Relaxed structures: P2/c LuTaO4(010) on I4/mcm SrS2(112)

4 cells of LuTaO4(010) on 2 of SrS2(112), with [201] along [1-31]; the film is strained by +0.2% and −4.3% in the plane and +1.8% along its normal. The learned potential PET-MAD placed the film on the substrate, for up to three pairs of terminations. DFT then relaxed up to 6 Å on each side of the interface, with the rest of the substrate held and the rest of the film rigid, and the same atoms of each slab alone.

The interface (32 Lu, 128 O, 56 S, 28 Sr and 32 Ta atoms), relaxed in r2SCAN+rVV10:
276
Lattice="5.7617 8.6307 0 -5.7617 8.6307 0 0 0 56" pbc="T T F"
S -1.118 6.473 7.347
S -1.118 15.104 7.347
S -2.055 3.219 8.07
S -2.06 9.733 8.07
S 3.701 9.733 8.07
S -2.055 11.85 8.07
Sr 0.785 4.351 8.164
Sr -4.98 8.599 8.165
Sr 0.781 8.599 8.165
Sr 0.785 12.982 8.164
S -2.721 6.478 8.711
S 3.04 6.478 8.711
S 1.259 2.158 10.243
S 1.259 10.789 10.243
Sr -2.379 4.313 10.926
S 0.512 5.419 10.95
S 0.517 7.526 10.95
Sr -2.377 8.637 10.927
Sr 3.385 8.637 10.927
Sr -2.379 12.944 10.926
S 0.512 14.05 10.95
S 0.517 16.156 10.95
S -0.312 2.159 11.656
S -0.312 10.79 11.656
S -1.953 6.473 13.104
S 3.808 6.473 13.104
Sr 0.14 4.315 13.8
Sr -5.621 8.631 13.8
Sr 0.14 8.631 13.8
S -2.74 9.737 13.8
S 3.021 9.737 13.8
S -2.74 11.84 13.8
S 3.021 11.84 13.8
Sr 0.14 12.946 13.8
S -3.528 6.473 14.497
S 2.234 6.473 14.497
S 0.576 2.158 15.963
S 0.576 10.788 15.963
Sr 2.67 4.315 16.66
S -0.211 5.422 16.66
S -0.211 7.524 16.66
Sr -3.092 8.631 16.66
Sr 2.67 8.631 16.66
Sr 2.67 12.946 16.66
S -0.211 14.053 16.66
S -0.211 16.155 16.66
S -0.998 2.158 17.356
S -0.998 10.788 17.356
S -2.656 6.473 18.822
S 3.106 6.473 18.822
Sr -0.562 4.315 19.519
Sr -0.562 8.631 19.519
Sr 5.199 8.631 19.519
S -3.443 9.737 19.519
S 2.319 9.737 19.519
S -3.443 11.84 19.519
S 2.319 11.84 19.519
Sr -0.562 12.946 19.519
S -4.231 6.473 20.216
S 1.531 6.473 20.216
S -0.103 10.779 21.649
S -0.129 2.147 21.715
S -0.867 7.509 22.322
Sr -3.789 8.616 22.327
Sr 1.991 12.898 22.333
Sr 1.93 4.32 22.434
S -0.877 5.4 22.373
Sr 2.012 8.642 22.445
S -0.955 14.039 22.387
S 4.822 7.518 22.451
S -1.709 10.788 23.018
S 4.092 10.761 23.167
S -3.28 6.397 24.365
S 2.253 6.539 24.694
Sr -1.128 8.736 25.05
S -4.027 9.693 25.071
S 1.516 11.885 25.079
Sr -1.307 12.962 25.207
Sr -1.394 4.318 25.305
S 1.624 3.144 25.398
Sr 4.68 8.532 25.419
S 1.735 9.881 25.653
S 0.946 15.061 25.782
S 0.643 6.484 26.071
O -1.813 5.818 27.49
O 2.915 7.98 27.546
O -1.23 9.504 27.458
O 3.542 11.707 27.503
O -0.564 12.337 27.503
O 0.533 1.622 27.641
O 2.629 5.042 27.635
O -0.245 16.186 27.715
Lu 1.438 3.413 28.347
Lu 2.8 9.903 28.405
Ta 2.211 6.61 28.541
Lu -1.484 7.654 28.531
Lu -0.087 14.205 28.497
Ta -0.826 10.9 28.63
Ta -2.175 4.47 28.715
Ta -5.221 8.832 28.775
O 0.405 7.101 29.306
O -3.393 8.226 29.307
O 0.954 10.447 29.338
O -0.407 4.009 29.417
O -2.571 11.339 29.384
O 1.784 13.612 29.375
O 3.899 6.199 29.574
O 4.573 9.331 29.575
O 1.817 5.001 30.144
O -1.082 9.281 30.148
O -1.897 6.1 30.183
O 2.378 8.233 30.152
O 3.232 11.543 30.194
O -0.512 12.53 30.161
O 0.94 1.733 30.266
O 0.367 15.813 30.264
Ta -0.802 2.317 30.923
Ta -3.658 6.636 30.889
Ta 0.679 8.768 30.851
Ta -2.221 13.14 30.882
Lu -0.01 5.537 31.239
Lu 4.231 7.715 31.285
Lu -2.935 9.892 31.265
Lu 1.358 12.03 31.26
O -0.139 3.583 32.111
O 0.038 7.531 32.062
O -3.019 7.894 32.075
O 1.29 10.038 32.055
O -2.858 11.865 32.082
O 1.477 14.004 32.088
O -1.601 14.341 32.142
O 4.345 9.721 32.157
O 1.518 5.383 32.949
O -1.637 5.729 32.946
O 2.684 7.887 32.946
O -1.363 9.698 32.949
O -4.518 10.045 32.946
O 2.958 11.856 32.949
O -0.196 12.203 32.946
O 0.077 16.172 32.949
Lu 1.383 3.398 33.782
Lu -1.497 7.713 33.782
Lu 2.824 9.871 33.782
Lu -0.057 14.186 33.782
Ta -2.216 4.477 34.189
Ta 2.105 6.635 34.189
Ta -5.097 8.792 34.189
Ta -0.776 10.95 34.189
O -0.48 3.921 34.89
O 3.841 6.079 34.89
O 0.368 7.192 34.891
O -3.361 8.237 34.89
O 4.689 9.35 34.891
O 0.96 10.394 34.89
O -2.513 11.508 34.891
O 1.808 13.665 34.891
O 0.962 1.764 35.638
O 1.808 5.034 35.639
O -1.919 6.079 35.638
O 2.402 8.237 35.638
O -1.073 9.349 35.639
O 3.249 11.507 35.639
O -0.478 12.552 35.638
O 0.368 15.822 35.639
Ta -0.777 2.317 36.339
Ta -3.658 6.632 36.339
Ta 0.664 8.79 36.339
Ta -2.217 13.105 36.339
Lu -0.058 5.555 36.747
Lu 4.264 7.712 36.747
Lu -2.938 9.87 36.747
Lu 1.383 12.028 36.747
O -0.195 3.571 37.581
O 0.078 7.541 37.582
O -3.076 7.886 37.581
O 4.399 9.698 37.582
O 1.246 10.044 37.581
O -2.803 11.856 37.582
O 1.519 14.014 37.582
O -1.635 14.359 37.581
O 1.518 5.383 38.419
O -1.637 5.729 38.417
O 2.684 7.887 38.417
O -1.363 9.698 38.419
O -4.518 10.045 38.417
O 2.958 11.856 38.419
O -0.196 12.203 38.417
O 0.077 16.172 38.419
Lu 1.383 3.398 39.253
Lu -1.497 7.713 39.253
Lu 2.824 9.871 39.253
Lu -0.057 14.186 39.253
Ta -2.216 4.477 39.66
Ta 2.105 6.635 39.66
Ta -5.097 8.792 39.66
Ta -0.776 10.95 39.66
O -0.48 3.921 40.361
O 3.841 6.079 40.361
O 0.368 7.192 40.362
O -3.361 8.237 40.361
O 4.689 9.35 40.362
O 0.96 10.394 40.361
O -2.513 11.508 40.362
O 1.808 13.665 40.362
O 0.962 1.764 41.109
O 1.808 5.034 41.11
O -1.919 6.079 41.109
O 2.402 8.237 41.109
O -1.073 9.349 41.11
O 3.249 11.507 41.11
O -0.478 12.552 41.109
O 0.368 15.822 41.11
Ta -0.777 2.317 41.81
Ta -3.658 6.632 41.81
Ta 0.664 8.79 41.81
Ta -2.217 13.105 41.81
Lu -0.058 5.555 42.218
Lu 4.264 7.712 42.218
Lu -2.938 9.87 42.218
Lu 1.383 12.028 42.218
O -0.195 3.571 43.051
O 0.078 7.541 43.053
O -3.076 7.886 43.051
O 4.399 9.698 43.053
O 1.246 10.044 43.051
O -2.803 11.856 43.053
O 1.519 14.014 43.053
O -1.635 14.359 43.051
O 1.483 5.389 43.934
O -1.601 5.723 43.936
O 2.72 7.88 43.936
O -1.398 9.705 43.934
O -4.482 10.038 43.936
O 2.923 11.862 43.934
O -0.16 12.195 43.936
O 0.042 16.178 43.934
Lu 1.381 3.4 44.769
Lu -1.499 7.715 44.769
Lu 2.822 9.873 44.769
Lu -0.059 14.188 44.769
Ta -2.22 4.477 45.153
Ta 2.102 6.634 45.153
Ta -5.1 8.792 45.153
Ta -0.779 10.95 45.153
O -0.486 3.94 45.84
O 3.835 6.098 45.84
O 0.367 7.17 45.842
O -3.367 8.255 45.84
O 4.689 9.328 45.842
O 0.954 10.413 45.84
O -2.513 11.486 45.842
O 1.808 13.643 45.842
O 0.964 1.814 46.662
O 1.8 4.977 46.657
O -1.917 6.13 46.662
O 2.405 8.287 46.662
O -1.081 9.293 46.657
O 3.24 11.45 46.657
O -0.476 12.603 46.662
O 0.359 15.766 46.657
Ta -0.78 2.316 47.424
Ta -3.66 6.631 47.424
Ta 0.661 8.789 47.424
Ta -2.22 13.104 47.424
Lu -0.059 5.554 47.572
Lu 4.262 7.711 47.572
Lu -2.94 9.869 47.572
Lu 1.381 12.027 47.572
O -0.44 3.713 48.559
O 3.881 5.871 48.559
O 0.313 7.394 48.561
O -3.321 8.029 48.559
O 4.635 9.552 48.561
O 1 10.187 48.559
O -2.568 11.709 48.561
O 1.754 13.867 48.561

The strained slab of P2/c LuTaO4(010) alone (32 Lu, 128 O and 32 Ta atoms), relaxed in r2SCAN+rVV10:
192
Lattice="5.7617 8.6307 0 -5.7617 8.6307 0 0 0 34.56" pbc="T T F"
O 1.027 1.566 6.787
O 1.793 5.21 6.787
O -1.854 5.882 6.787
O 2.467 8.04 6.787
O -1.088 9.525 6.787
O 3.234 11.683 6.787
O -0.414 12.355 6.787
O 0.353 15.998 6.787
Lu 1.41 3.388 7.784
Lu -1.471 7.703 7.784
Lu 2.851 9.861 7.784
Lu -0.03 14.176 7.784
Ta -2.191 4.467 7.901
Ta 2.13 6.625 7.901
Ta -5.072 8.782 7.901
Ta -0.751 10.94 7.901
O -0.442 3.969 8.668
O 3.879 6.127 8.668
O 0.381 7.122 8.668
O -3.323 8.285 8.668
O 4.702 9.28 8.668
O 0.999 10.443 8.668
O -2.5 11.437 8.668
O 1.822 13.595 8.668
O 0.988 1.776 9.478
O 1.833 5 9.478
O -1.893 6.091 9.478
O 2.428 8.249 9.478
O -1.048 9.316 9.478
O 3.273 11.473 9.478
O -0.453 12.565 9.478
O 0.392 15.789 9.478
Ta -0.75 2.31 10.169
Ta -3.631 6.625 10.169
Ta 0.69 8.783 10.169
Ta -2.191 13.098 10.169
Lu -0.03 5.546 10.535
Lu 4.291 7.704 10.535
Lu -2.911 9.861 10.535
Lu 1.41 12.019 10.535
O -0.124 3.566 11.373
O 0.063 7.526 11.372
O -3.005 7.881 11.373
O 4.384 9.684 11.372
O 1.316 10.039 11.373
O -2.818 11.842 11.372
O 1.503 13.999 11.372
O -1.564 14.354 11.373
O 1.546 5.373 12.228
O -1.609 5.719 12.226
O 2.713 7.877 12.226
O -1.335 9.688 12.228
O -4.489 10.035 12.226
O 2.986 11.846 12.228
O -0.168 12.192 12.226
O 0.105 16.162 12.228
Lu 1.412 3.388 13.062
Lu -1.469 7.703 13.062
Lu 2.852 9.861 13.062
Lu -0.029 14.176 13.062
Ta -2.188 4.467 13.469
Ta 2.133 6.625 13.469
Ta -5.069 8.782 13.469
Ta -0.748 10.94 13.469
O -0.452 3.911 14.17
O 3.869 6.069 14.17
O 0.396 7.182 14.171
O -3.333 8.227 14.17
O 4.717 9.34 14.171
O 0.988 10.384 14.17
O -2.485 11.498 14.171
O 1.837 13.655 14.171
O 0.99 1.754 14.918
O 1.836 5.024 14.919
O -1.891 6.069 14.918
O 2.431 8.227 14.918
O -1.044 9.339 14.919
O 3.277 11.497 14.919
O -0.45 12.542 14.918
O 0.396 15.812 14.919
Ta -0.749 2.307 15.619
Ta -3.629 6.622 15.619
Ta 0.692 8.78 15.619
Ta -2.189 13.095 15.619
Lu -0.029 5.545 16.027
Lu 4.292 7.702 16.027
Lu -2.91 9.86 16.027
Lu 1.411 12.018 16.027
O -0.167 3.56 16.86
O 0.106 7.531 16.862
O -3.047 7.876 16.86
O 4.428 9.688 16.862
O 1.274 10.034 16.86
O -2.775 11.846 16.862
O 1.547 14.004 16.862
O -1.607 14.349 16.86
O 1.546 5.373 17.699
O -1.609 5.719 17.697
O 2.713 7.877 17.697
O -1.335 9.688 17.699
O -4.489 10.035 17.697
O 2.986 11.846 17.699
O -0.168 12.192 17.697
O 0.105 16.162 17.699
Lu 1.412 3.388 18.533
Lu -1.469 7.703 18.533
Lu 2.852 9.861 18.533
Lu -0.029 14.176 18.533
Ta -2.188 4.467 18.94
Ta 2.133 6.625 18.94
Ta -5.069 8.782 18.94
Ta -0.748 10.94 18.94
O -0.452 3.911 19.641
O 3.869 6.069 19.641
O 0.396 7.182 19.642
O -3.333 8.227 19.641
O 4.717 9.34 19.642
O 0.988 10.384 19.641
O -2.485 11.498 19.642
O 1.837 13.655 19.642
O 0.99 1.754 20.389
O 1.836 5.024 20.39
O -1.891 6.069 20.389
O 2.431 8.227 20.389
O -1.044 9.339 20.39
O 3.277 11.497 20.39
O -0.45 12.542 20.389
O 0.396 15.812 20.39
Ta -0.749 2.307 21.09
Ta -3.629 6.622 21.09
Ta 0.692 8.78 21.09
Ta -2.189 13.095 21.09
Lu -0.029 5.545 21.498
Lu 4.292 7.702 21.498
Lu -2.91 9.86 21.498
Lu 1.411 12.018 21.498
O -0.167 3.56 22.331
O 0.106 7.531 22.333
O -3.047 7.876 22.331
O 4.428 9.688 22.333
O 1.274 10.034 22.331
O -2.775 11.846 22.333
O 1.547 14.004 22.333
O -1.607 14.349 22.331
O 1.511 5.379 23.214
O -1.573 5.712 23.216
O 2.749 7.87 23.216
O -1.37 9.694 23.214
O -4.454 10.028 23.216
O 2.952 11.852 23.214
O -0.132 12.185 23.216
O 0.071 16.168 23.214
Lu 1.41 3.389 24.049
Lu -1.471 7.705 24.049
Lu 2.85 9.863 24.049
Lu -0.031 14.178 24.049
Ta -2.191 4.467 24.433
Ta 2.13 6.624 24.433
Ta -5.072 8.782 24.433
Ta -0.751 10.94 24.433
O -0.458 3.93 25.12
O 3.864 6.088 25.12
O 0.396 7.16 25.122
O -3.339 8.245 25.12
O 4.717 9.318 25.122
O 0.983 10.403 25.12
O -2.485 11.476 25.122
O 1.836 13.633 25.122
O 0.993 1.804 25.942
O 1.828 4.967 25.937
O -1.888 6.12 25.942
O 2.433 8.277 25.942
O -1.053 9.283 25.937
O 3.268 11.44 25.937
O -0.448 12.593 25.942
O 0.387 15.756 25.937
Ta -0.751 2.305 26.704
Ta -3.632 6.621 26.704
Ta 0.689 8.778 26.704
Ta -2.192 13.094 26.704
Lu -0.031 5.544 26.852
Lu 4.29 7.701 26.852
Lu -2.912 9.859 26.852
Lu 1.409 12.017 26.852
O -0.412 3.703 27.839
O 3.909 5.861 27.839
O 0.342 7.384 27.841
O -3.293 8.019 27.839
O 4.663 9.541 27.841
O 1.028 10.176 27.839
O -2.539 11.699 27.841
O 1.782 13.857 27.841
